Relaxed surfaces of Nb4W5 (I4/mmm)

Miller indices refer to the conventional cell with roughly a = 9.7 Å, c = 3.2 Å. A slab's termination, or an adsorbate's site, needn't be the most stable one. Unless it was free, the lattice is the bulk crystal's, which may come from another functional.

A (411) slab (24 Nb and 30 W atoms), relaxed in r2SCAN:
54
Lattice="8.3632 0 0 3.7567 9.4771 0 0 0 25.4978" pbc="T T F"
Nb 2.666 6.389 7.521
Nb 5.565 6.46 7.52
W 8.27 6.381 7.645
W 3.709 4.006 8.135
W 6.47 4.021 8.122
W 9.254 4.005 8.177
Nb 4.553 1.499 8.513
Nb 7.461 1.549 8.544
W 1.837 1.475 8.725
Nb 3.811 8.421 9.231
Nb 9.294 8.382 9.21
W 6.531 8.413 9.281
W 4.667 5.853 9.921
W 10.236 5.852 9.938
W 7.432 5.853 9.956
Nb 2.786 3.28 10.531
Nb 5.609 3.302 10.531
W 8.359 3.281 10.547
W 0.918 0.725 11.144
Nb 6.525 0.712 11.147
Nb 3.693 0.683 11.152
W 5.598 7.672 11.81
W 8.384 7.671 11.806
W 11.187 7.682 11.795
Nb 9.266 5.139 12.42
Nb 3.759 5.158 12.442
W 6.513 5.127 12.463
W 7.449 2.536 13.035
Nb 1.84 2.505 13.056
Nb 4.696 2.524 13.078
W 3.758 9.468 13.688
W 6.532 9.458 13.702
W 9.335 9.469 13.692
Nb 10.27 6.98 14.346
W 4.682 6.938 14.354
Nb 7.438 6.951 14.35
Nb 2.813 4.383 14.967
W 5.604 4.382 14.951
Nb 8.353 4.361 14.967
W 6.53 1.81 15.542
W 0.932 1.809 15.577
W 3.726 1.81 15.56
W 11.188 8.727 16.217
Nb 5.545 8.719 16.267
Nb 8.425 8.758 16.287
W 3.763 6.188 16.773
Nb 6.502 6.114 16.954
Nb 9.41 6.163 16.985
W 4.709 3.658 17.32
W 7.492 3.642 17.376
W 1.89 3.657 17.363
W 5.692 1.282 17.852
Nb 8.397 1.203 17.978
Nb 2.933 1.274 17.976

A (101) slab (16 Nb and 20 W atoms), relaxed in r2SCAN:
36
Lattice="7.0282 0 0 0.3654 7.0187 0 0 0 25.9406" pbc="T T F"
Nb 5.404 5.13 7.504
W 2.505 0.187 7.628
W 0.317 2.492 7.628
Nb 4.915 2.341 8.312
Nb 2.594 4.787 8.312
W 0.045 0.043 8.476
Nb 2.211 2.099 9.368
W 7.037 4.466 9.417
W 4.826 6.796 9.417
Nb 4.489 4.261 10.395
W 6.652 1.872 10.464
W 2.215 6.546 10.464
Nb 4.108 1.623 11.443
Nb 1.835 4.018 11.443
W 6.665 6.327 11.476
Nb 1.465 1.391 12.458
W 6.302 3.763 12.455
W 4.086 6.098 12.455
W 5.927 1.174 13.485
Nb 3.736 3.547 13.482
W 1.481 5.858 13.485
Nb 3.366 0.919 14.497
Nb 1.093 3.314 14.497
W 5.93 5.629 14.465
Nb 0.712 0.676 15.546
W 5.577 3.065 15.476
W 3.351 5.41 15.476
W 5.192 0.471 16.524
W 0.741 5.16 16.524
Nb 2.99 2.838 16.573
W 5.156 4.894 17.464
Nb 2.607 0.151 17.629
Nb 0.286 2.596 17.629
W 4.884 2.445 18.312
W 2.696 4.75 18.312
Nb 7.191 6.826 18.437

A (321) slab (40 Nb and 50 W atoms), relaxed in r2SCAN:
90
Lattice="10.5373 0 0 2.4373 13.8436 0 0 0 25.0691" pbc="T T F"
Nb 3.796 2.253 7.635
W 0.03 0.062 7.735
Nb 4.987 9.198 7.656
Nb 5.006 4.82 8.193
Nb 6.256 11.766 8.185
W 7.893 0.159 8.282
W 1.215 2.366 8.251
W 2.484 9.344 8.282
W 8.923 7.071 8.363
Nb 9.062 2.482 8.705
Nb 10.264 9.369 8.725
W 2.45 4.797 8.847
W 3.653 11.755 8.845
W 5.09 0.237 8.887
W 6.265 7.156 8.91
Nb 6.296 2.574 9.405
Nb 10.305 4.958 9.354
Nb 7.512 9.48 9.412
Nb 11.516 11.85 9.364
W 2.446 0.319 9.476
W 3.624 7.229 9.484
Nb 7.549 5.055 10.028
Nb 8.758 11.973 10.025
W 11.451 7.323 10.05
W 10.276 0.423 10.177
W 3.658 2.728 10.161
W 4.87 9.659 10.179
W 7.597 0.524 10.797
Nb 0.956 2.806 10.819
W 4.873 5.116 10.82
W 8.777 7.44 10.822
Nb 2.18 9.712 10.797
W 6.102 12.05 10.809
W 4.893 0.608 11.495
Nb 8.753 2.924 11.495
Nb 2.185 5.262 11.463
W 6.091 7.532 11.51
Nb 9.965 9.823 11.478
Nb 3.416 12.191 11.509
W 2.205 0.726 12.214
W 6.11 3.027 12.181
Nb 9.964 5.383 12.178
W 3.4 7.628 12.159
W 7.32 9.946 12.194
Nb 11.184 12.3 12.186
W 10.005 0.858 12.91
Nb 3.441 3.104 12.891
W 7.295 5.459 12.888
W 11.201 7.761 12.855
Nb 4.659 10.03 12.883
W 8.523 12.385 12.875
W 7.315 0.955 13.559
Nb 0.683 3.224 13.606
Nb 4.652 5.563 13.574
W 8.512 7.879 13.574
Nb 1.89 10.14 13.56
Nb 5.878 12.507 13.591
W 4.628 1.047 14.248
W 8.533 3.37 14.249
Nb 1.912 5.681 14.25
W 5.808 7.963 14.273
W 9.74 10.281 14.26
Nb 3.125 12.618 14.273
W 9.747 5.758 14.908
W 3.13 8.063 14.892
W 10.972 12.671 14.89
W 1.954 1.164 15.019
Nb 5.856 3.431 15.042
Nb 7.085 10.357 15.044
W 9.781 1.258 15.585
W 10.959 8.168 15.593
Nb 3.1 3.529 15.715
Nb 7.109 5.912 15.664
Nb 4.326 10.48 15.705
Nb 8.331 12.85 15.657
W 7.141 1.331 16.159
W 10.955 3.689 16.222
W 8.316 8.25 16.182
W 12.19 10.575 16.225
Nb 5.578 12.962 16.344
Nb 4.343 6.005 16.364
W 4.483 1.415 16.706
W 1.652 6.121 16.818
W 5.512 8.327 16.787
W 2.822 12.986 16.787
Nb 8.399 3.666 16.876
Nb 9.586 10.564 16.884
W 2.838 8.424 17.334
Nb 9.609 6.233 17.435
Nb 10.856 13.132 17.413

A (211) slab (16 Nb and 20 W atoms), relaxed in r2SCAN:
36
Lattice="7.0282 0 0 -1.0963 8.291 0 0 0 24.2806" pbc="T T F"
Nb 2.823 0.198 7.53
Nb 2.407 3.155 7.502
W 2.105 5.887 7.657
W 0.354 0.901 8.382
W 0.013 3.687 8.353
W -0.387 6.486 8.411
Nb 4.5 4.403 9.023
Nb 4.847 1.555 9.06
W 4.06 7.144 9.111
Nb 2.209 2.134 9.991
Nb 1.836 4.95 10.008
W 1.484 7.704 10.028
W 6.659 2.757 10.834
W 6.286 5.541 10.849
W 7.015 0.01 10.852
W 4.466 0.579 11.699
Nb 4.123 3.308 11.704
Nb 3.75 6.142 11.684
W 1.831 1.183 12.582
Nb 1.451 3.911 12.596
Nb 1.078 6.745 12.577
W 6.311 1.752 13.429
W 5.943 4.512 13.431
W 5.57 7.296 13.447
W 3.717 2.349 14.252
Nb 3.366 5.103 14.272
Nb 2.992 7.919 14.29
Nb 1.45 0.207 15.221
W 1.141 2.909 15.169
Nb 0.701 5.65 15.258
W 5.943 0.861 15.899
W 5.588 3.567 15.87
W 5.188 6.366 15.927
W 3.097 4.166 16.624
Nb 3.474 1.564 16.751
Nb 2.794 6.898 16.778
